Relaxed structures: C2/m As2Te3(001) on Fm-3m Na2S(110)

5 cells of As2Te3(001) on 5 of Na2S(110), with [110] along [1-1-2]; the film is strained by +4.5% and −3.6% in the plane and +0.7% along its normal. The learned potential PET-MAD placed the film on the substrate, for up to three pairs of terminations. DFT then relaxed up to 6 Å on each side of the interface, with the rest of the substrate held and the rest of the film rigid, and the same atoms of each slab alone.

The interface (60 As, 80 Na, 40 S and 90 Te atoms), relaxed in r2SCAN+rVV10:
270
Lattice="4.5791 6.4759 0 -13.7374 12.9517 0 0 0 60.48" pbc="T T F"
Na 0.003 1.747 6.717
S -2.285 3.237 6.745
Na -4.575 4.723 6.723
Na 0.004 4.723 6.723
Na -4.576 8.223 6.717
Na 0.003 8.223 6.717
S -6.864 9.713 6.745
S -2.285 9.713 6.745
Na -9.154 11.199 6.723
Na -4.575 11.199 6.723
Na -9.155 14.698 6.717
Na -4.576 14.698 6.717
S -11.443 16.189 6.745
S -6.864 16.189 6.745
Na -9.154 17.675 6.723
S 0 0.001 8.898
S -4.579 6.477 8.898
S 0 6.477 8.898
S -9.159 12.953 8.898
S -4.579 12.953 8.898
Na -2.29 4.849 8.975
Na 2.289 4.849 8.975
Na -6.868 8.103 8.977
Na -2.289 8.103 8.977
Na 2.29 8.103 8.977
Na -11.448 11.325 8.975
Na -6.869 11.325 8.975
Na -2.29 11.325 8.975
Na -11.447 14.579 8.977
Na -6.868 14.579 8.977
Na 0 1.619 11.246
S -2.29 3.238 11.246
S 2.29 3.238 11.246
Na -4.579 4.857 11.246
Na 0 4.857 11.246
Na -4.579 8.095 11.246
Na 0 8.095 11.246
S -6.869 9.714 11.246
S -2.29 9.714 11.246
Na -9.158 11.333 11.246
Na -4.579 11.333 11.246
Na -9.158 14.571 11.246
Na -4.579 14.571 11.246
S -6.869 16.19 11.246
Na -9.158 17.809 11.246
S 0 0 13.536
Na -2.29 4.857 13.536
Na 2.29 4.857 13.536
S -4.579 6.476 13.536
S 0 6.476 13.536
Na -6.869 8.095 13.536
Na -2.29 8.095 13.536
Na 2.29 8.095 13.536
Na -11.448 11.333 13.536
Na -6.869 11.333 13.536
Na -2.29 11.333 13.536
S -9.158 12.952 13.536
S -4.579 12.952 13.536
Na -11.448 14.571 13.536
Na -6.869 14.571 13.536
Na 0 1.619 15.825
S -2.29 3.238 15.825
S 2.29 3.238 15.825
Na -4.579 4.857 15.825
Na 0 4.857 15.825
Na -4.579 8.095 15.825
Na 0 8.095 15.825
S -6.869 9.714 15.825
S -2.29 9.714 15.825
Na -9.158 11.333 15.825
Na -4.579 11.333 15.825
Na -9.158 14.571 15.825
Na -4.579 14.571 15.825
S -6.869 16.19 15.825
Na -9.158 17.809 15.825
S 0 0 18.115
Na -2.29 4.857 18.115
Na 2.29 4.857 18.115
S -4.579 6.476 18.115
S 0 6.476 18.115
Na -6.869 8.095 18.115
Na -2.29 8.095 18.115
Na 2.29 8.095 18.115
Na -11.448 11.333 18.115
Na -6.869 11.333 18.115
Na -2.29 11.333 18.115
S -9.158 12.952 18.115
S -4.579 12.952 18.115
Na -11.448 14.571 18.115
Na -6.869 14.571 18.115
Na -0.044 8.114 20.284
Na -9.136 11.284 20.322
Na -9.094 14.574 20.346
S -2.308 3.23 20.431
Na -4.523 4.89 20.437
Na -0.114 4.878 20.402
Na -4.619 8.082 20.41
S -6.864 9.69 20.407
S -2.284 9.734 20.416
Na -4.538 11.322 20.372
Na -4.543 14.549 20.427
Na -9.139 17.752 20.371
Na -0.075 1.664 20.455
S 2.282 3.266 20.466
S -6.862 16.197 20.472
S -0.061 6.531 22.519
Na -6.793 11.411 22.463
S -9.087 12.946 22.501
Na 2.156 5.057 22.638
S -4.578 6.488 22.628
Na -2.362 8.042 22.591
S -4.558 12.951 22.609
Na -11.265 14.552 22.599
Na -11.192 11.263 22.745
Na -2.239 11.457 22.662
S -13.56 12.871 22.732
Na 1.566 8.582 22.773
Na -6.806 14.47 22.856
Na -6.873 8.037 22.955
Na -2.287 5.136 23.264
As -0.975 0.952 24.454
As -0.529 9.244 24.94
As -4.099 10.633 25.117
As -7.51 12.214 25.186
As -11.151 13.154 25.163
Te -8.323 9.799 25.579
Te 2.513 5.436 25.801
Te -7.469 17.258 25.859
Te -1.248 6.903 25.959
Te -4.863 8.245 25.994
Te -2.826 3.262 26.076
Te 0.801 1.835 26.277
Te -1.841 10.941 26.477
Te -5.323 12.311 26.779
Te -9.111 13.681 26.754
As 0.945 7.161 27.777
As -9.19 18.71 27.793
As -2.718 8.344 27.858
As -6.289 9.731 27.911
As -9.984 11.034 27.924
Te 0.125 4.829 28.921
Te -3.559 6.051 28.999
Te -7.202 7.393 28.997
Te -6.273 15.154 28.956
Te -9.994 16.425 28.984
Te 3.162 7.42 29.562
Te -0.482 8.718 29.608
Te -11.531 12.61 29.558
Te -4.211 10.058 29.687
Te -7.873 11.373 29.712
As 2.294 5.109 30.737
As -1.369 6.404 30.737
As -5.033 7.7 30.737
As -8.696 8.995 30.737
As -7.78 16.766 30.737
Te 1.339 2.605 32.169
Te -2.325 3.9 32.169
Te -1.409 11.671 32.169
Te -5.072 12.966 32.169
Te -8.736 14.261 32.169
Te 0.743 6.589 32.699
Te -2.92 7.884 32.699
Te -6.584 9.179 32.699
Te -10.247 10.474 32.699
Te -9.331 18.245 32.699
As -0.115 4.285 33.702
As -3.778 5.58 33.702
As -2.863 13.351 33.702
As -6.526 14.646 33.702
As -10.189 15.941 33.702
As 3.118 7.288 34.999
As -0.546 8.583 34.999
As -4.209 9.878 34.999
As -7.872 11.173 34.999
As -11.536 12.469 34.999
Te 2.252 4.993 36.016
Te -1.412 6.288 36.016
Te -5.075 7.583 36.016
Te -8.738 8.878 36.016
Te -7.822 16.649 36.016
Te 0.745 1.205 36.529
Te 1.661 8.976 36.529
Te -2.003 10.271 36.529
Te -5.666 11.566 36.529
Te -9.329 12.861 36.529
As 0.713 6.48 37.971
As -2.95 7.775 37.971
As -6.613 9.07 37.971
As -10.277 10.366 37.971
As -9.361 18.137 37.971
Te -0.178 4.076 38.994
Te -3.841 5.371 38.994
Te -2.925 13.142 38.994
Te -6.588 14.437 38.994
Te -10.252 15.732 38.994
Te 2.873 6.729 39.774
Te -0.79 8.024 39.774
Te -4.453 9.319 39.774
Te -8.117 10.614 39.774
Te -11.78 11.909 39.774
As 1.99 4.322 40.793
As -1.673 5.617 40.793
As -5.336 6.912 40.793
As -4.421 14.683 40.793
As -8.084 15.979 40.793
Te 1.035 1.818 42.225
Te -2.628 3.113 42.225
Te -1.713 10.884 42.225
Te -5.376 12.179 42.225
Te -9.039 13.474 42.225
Te 0.439 5.801 42.755
Te -3.224 7.096 42.755
Te -6.887 8.392 42.755
Te -5.972 16.163 42.755
Te -9.635 17.458 42.755
As -0.419 3.498 43.758
As -4.082 4.793 43.758
As -3.166 12.564 43.758
As -6.829 13.859 43.758
As -10.493 15.154 43.758
As 2.814 6.5 45.055
As -0.849 7.796 45.055
As -4.513 9.091 45.055
As -8.176 10.386 45.055
As -11.839 11.681 45.055
Te 1.948 4.206 46.072
Te -1.715 5.501 46.072
Te -5.378 6.796 46.072
Te -4.463 14.567 46.072
Te -8.126 15.862 46.072
Te 1.357 8.189 46.585
Te -2.306 9.484 46.585
Te -5.97 10.779 46.585
Te -9.633 12.074 46.585
Te -13.296 13.369 46.585
As 0.41 5.693 48.027
As -3.254 6.988 48.027
As -6.917 8.283 48.027
As -6.001 16.054 48.027
As -9.664 17.349 48.027
Te -0.466 3.321 49.091
Te -4.129 4.616 49.091
Te -3.213 12.387 49.091
Te -6.877 13.682 49.091
Te -10.54 14.977 49.091
Te 2.577 5.99 49.836
Te -1.087 7.285 49.836
Te -4.75 8.581 49.836
Te -8.413 9.876 49.836
Te -7.497 17.647 49.836
As 1.715 3.631 50.894
As -1.948 4.927 50.894
As -5.611 6.222 50.894
As -4.695 13.993 50.894
As -8.359 15.288 50.894
Te 1.704 8.815 52.302
Te -1.959 10.11 52.302
Te -5.622 11.405 52.302
Te -9.286 12.7 52.302
Te -12.949 13.995 52.302
Te 0.141 5.05 52.884
Te -3.522 6.345 52.884
Te -7.186 7.641 52.884
Te -6.27 15.412 52.884
Te -9.933 16.707 52.884
As -0.668 2.739 53.766
As 0.247 10.511 53.766
As -3.416 11.806 53.766
As -7.079 13.101 53.766
As -10.742 14.396 53.766

The strained slab of C2/m As2Te3(001) alone (60 As and 90 Te atoms), relaxed in r2SCAN+rVV10:
150
Lattice="4.5791 6.4759 0 -13.7374 12.9517 0 0 0 43.2" pbc="T T F"
As -1.211 1.52 7.268
As -0.295 9.292 7.268
As -3.958 10.586 7.269
As -7.621 11.882 7.268
As -11.284 13.177 7.267
Te 2.528 5.683 8.096
Te -1.135 6.979 8.096
Te -4.799 8.273 8.097
Te -8.463 9.569 8.096
Te -7.546 17.34 8.095
Te 0.976 1.876 8.767
Te -2.688 3.173 8.768
Te -1.772 10.943 8.768
Te -5.436 12.238 8.769
Te -9.098 13.533 8.768
As 0.953 7.087 10.085
As -2.71 8.383 10.086
As -6.375 9.677 10.085
As -10.037 10.973 10.085
As -9.121 18.744 10.085
Te 0.104 4.759 11.181
Te -3.56 6.054 11.181
Te -7.223 7.349 11.182
Te -6.307 15.121 11.181
Te -9.97 16.416 11.181
Te 3.13 7.423 11.866
Te -0.534 8.718 11.867
Te -4.197 10.013 11.867
Te -7.861 11.309 11.867
Te -11.524 12.604 11.866
As 2.276 5.067 12.958
As -1.388 6.362 12.958
As -5.051 7.657 12.958
As -8.714 8.953 12.958
As -7.799 16.724 12.958
Te 1.32 2.563 14.39
Te -2.343 3.858 14.39
Te -1.427 11.629 14.39
Te -5.091 12.924 14.39
Te -8.754 14.219 14.39
Te 0.725 6.546 14.92
Te -2.939 7.842 14.92
Te -6.602 9.137 14.92
Te -10.265 10.432 14.92
Te -9.35 18.203 14.92
As -0.133 4.243 15.923
As -3.797 5.538 15.923
As -2.881 13.309 15.923
As -6.544 14.604 15.923
As -10.207 15.899 15.923
As 3.099 7.246 17.22
As -0.564 8.541 17.22
As -4.227 9.836 17.22
As -7.891 11.131 17.22
As -11.554 12.426 17.22
Te 2.233 4.951 18.237
Te -1.43 6.246 18.237
Te -5.093 7.541 18.237
Te -8.756 8.836 18.237
Te -7.84 16.607 18.237
Te 0.727 1.163 18.75
Te 1.642 8.934 18.75
Te -2.021 10.229 18.75
Te -5.684 11.524 18.75
Te -9.348 12.819 18.75
As 0.695 6.438 20.192
As -2.968 7.733 20.192
As -6.632 9.028 20.192
As -10.295 10.323 20.192
As -9.379 18.095 20.192
Te -0.196 4.034 21.215
Te -3.859 5.329 21.215
Te -2.943 13.1 21.215
Te -6.607 14.395 21.215
Te -10.27 15.69 21.215
Te 2.855 6.687 21.995
Te -0.808 7.982 21.995
Te -4.472 9.277 21.995
Te -8.135 10.572 21.995
Te -11.798 11.867 21.995
As 1.972 4.28 23.014
As -1.691 5.575 23.014
As -5.355 6.87 23.014
As -4.439 14.641 23.014
As -8.102 15.936 23.014
Te 1.017 1.775 24.446
Te -2.647 3.071 24.446
Te -1.731 10.842 24.446
Te -5.394 12.137 24.446
Te -9.058 13.432 24.446
Te 0.421 5.759 24.976
Te -3.242 7.054 24.976
Te -6.906 8.35 24.976
Te -5.99 16.12 24.976
Te -9.653 17.416 24.976
As -0.437 3.455 25.979
As -4.1 4.751 25.979
As -3.184 12.522 25.979
As -6.848 13.817 25.979
As -10.511 15.112 25.979
As 2.796 6.458 27.276
As -0.868 7.753 27.276
As -4.531 9.049 27.276
As -8.194 10.344 27.276
As -11.858 11.639 27.276
Te 1.93 4.163 28.293
Te -1.733 5.459 28.293
Te -5.397 6.754 28.293
Te -4.481 14.525 28.293
Te -8.144 15.82 28.293
Te 1.339 8.146 28.806
Te -2.325 9.441 28.806
Te -5.988 10.737 28.806
Te -9.651 12.032 28.806
Te -13.314 13.327 28.806
As 0.391 5.651 30.248
As -3.272 6.946 30.248
As -6.935 8.241 30.248
As -6.019 16.012 30.248
As -9.683 17.307 30.248
Te -0.484 3.279 31.312
Te -4.147 4.574 31.312
Te -3.232 12.345 31.312
Te -6.895 13.64 31.312
Te -10.558 14.935 31.312
Te 2.558 5.948 32.057
Te -1.105 7.243 32.057
Te -4.768 8.538 32.057
Te -8.431 9.833 32.057
Te -7.516 17.605 32.057
As 1.697 3.589 33.115
As -1.966 4.884 33.115
As -5.63 6.18 33.115
As -4.714 13.951 33.115
As -8.377 15.246 33.115
Te 1.686 8.772 34.523
Te -1.977 10.068 34.523
Te -5.641 11.363 34.523
Te -9.304 12.658 34.523
Te -12.967 13.953 34.523
Te 0.123 5.008 35.105
Te -3.541 6.303 35.105
Te -7.204 7.598 35.105
Te -6.288 15.369 35.105
Te -9.951 16.665 35.105
As -0.687 2.697 35.987
As 0.229 10.468 35.987
As -3.434 11.763 35.987
As -7.097 13.059 35.987
As -10.761 14.354 35.987
